Relaxed structures: Pm-3m YAg(111) on Fddd TiGe2(010)

1 cell of YAg(111) on 1 of TiGe2(010), with [1-10] along [100]; the film is strained by −1.2% and −1.8% in the plane and +1.4% along its normal. The learned potential PET-MAD placed the film on the substrate, for up to three pairs of terminations. DFT then relaxed up to 6 Å on each side of the interface, with the rest of the substrate held and the rest of the film rigid, and the same atoms of each slab alone.

The interface (6 Ag, 12 Ge, 6 Ti and 6 Y atoms), relaxed in r2SCAN+rVV10:
30
Lattice="5.0156 0 0 2.5078 4.3698 0 0 0 38.4" pbc="T T F"
Ge 3.773 2.191 7.061
Ti 0.006 0.001 7.776
Ge 1.263 2.184 8.272
Ge 5.019 4.365 8.883
Ti 3.761 2.184 9.83
Ge 0.002 0 10.503
Ge 6.267 2.185 11.144
Ti 2.507 0.002 11.868
Ge 3.762 2.185 12.602
Ge 0 0 13.331
Ti 1.254 2.182 14.097
Ge 5.015 4.369 14.716
Ge 3.744 2.19 15.462
Ti 7.494 4.359 16.306
Ge 6.237 2.184 17.058
Ge 2.479 0.035 17.407
Ti 3.817 2.222 18.259
Ge 6.677 3.812 19.225
Y 1.476 0.874 19.964
Ag 3.999 2.315 21.292
Y 6.505 3.783 22.222
Ag 1.489 0.876 23.168
Y 4.004 2.333 24.356
Ag 6.518 3.796 25.36
Y 1.502 0.883 26.417
Ag 4.006 2.342 27.519
Y 6.515 3.799 28.49
Ag 1.499 0.887 29.55
Y 4.009 2.347 30.637
Ag 6.518 3.818 31.358

The strained slab of Pm-3m YAg(111) alone (6 Ag and 6 Y atoms), relaxed in r2SCAN+rVV10:
12
Lattice="5.0156 0 0 2.5078 4.3698 0 0 0 25.6" pbc="T T F"
Y 1.469 0.878 7.2
Ag 3.974 2.332 8.24
Y 6.495 3.799 9.265
Ag 1.476 0.886 10.253
Y 3.98 2.341 11.367
Ag 6.479 3.793 12.406
Y 1.463 0.88 13.462
Ag 3.967 2.339 14.565
Y 6.476 3.796 15.536
Ag 1.46 0.883 16.596
Y 3.97 2.344 17.683
Ag 6.479 3.815 18.404

The interface (6 Ag, 12 Ge, 6 Ti and 6 Y atoms), relaxed in r2SCAN+rVV10:
30
Lattice="5.0156 0 0 2.5078 4.3698 0 0 0 38.4" pbc="T T F"
Ge 3.773 2.191 6.971
Ti 0.006 0.001 7.686
Ge 1.263 2.184 8.182
Ge 5.019 4.365 8.793
Ti 3.761 2.184 9.741
Ge 0.002 0 10.413
Ge 6.267 2.185 11.054
Ti 2.507 0.002 11.778
Ge 3.762 2.185 12.512
Ge 0 0 13.241
Ti 6.266 2.192 14.002
Ge 2.509 0.012 14.646
Ge 3.757 2.205 15.334
Ti 5.01 0.025 16.155
Ge 6.266 2.198 16.883
Ge 2.53 0.008 17.69
Ti 3.73 2.248 17.983
Ge 5.068 0.227 19.091
Ag 2.193 1.725 20.213
Y 4.808 3.222 20.806
Ag 4.846 0.355 22.104
Y 2.318 1.775 23.178
Ag 4.818 3.23 24.055
Y 4.816 0.321 25.191
Ag 2.308 1.778 26.247
Y 4.818 3.237 27.31
Ag 4.812 0.329 28.452
Y 2.302 1.783 29.432
Ag 4.806 3.245 30.373
Y 4.805 0.331 31.46

The strained slab of Pm-3m YAg(111) alone (6 Ag and 6 Y atoms), relaxed in r2SCAN+rVV10:
12
Lattice="5.0156 0 0 2.5078 4.3698 0 0 0 25.6" pbc="T T F"
Ag 2.311 1.804 7.246
Y 4.824 3.273 7.866
Ag 4.824 0.362 8.934
Y 2.316 1.822 10.077
Ag 4.822 3.281 11.016
Y 4.82 0.366 12.133
Ag 2.312 1.823 13.19
Y 4.822 3.282 14.253
Ag 4.816 0.374 15.395
Y 2.306 1.828 16.375
Ag 4.81 3.29 17.316
Y 4.809 0.376 18.402
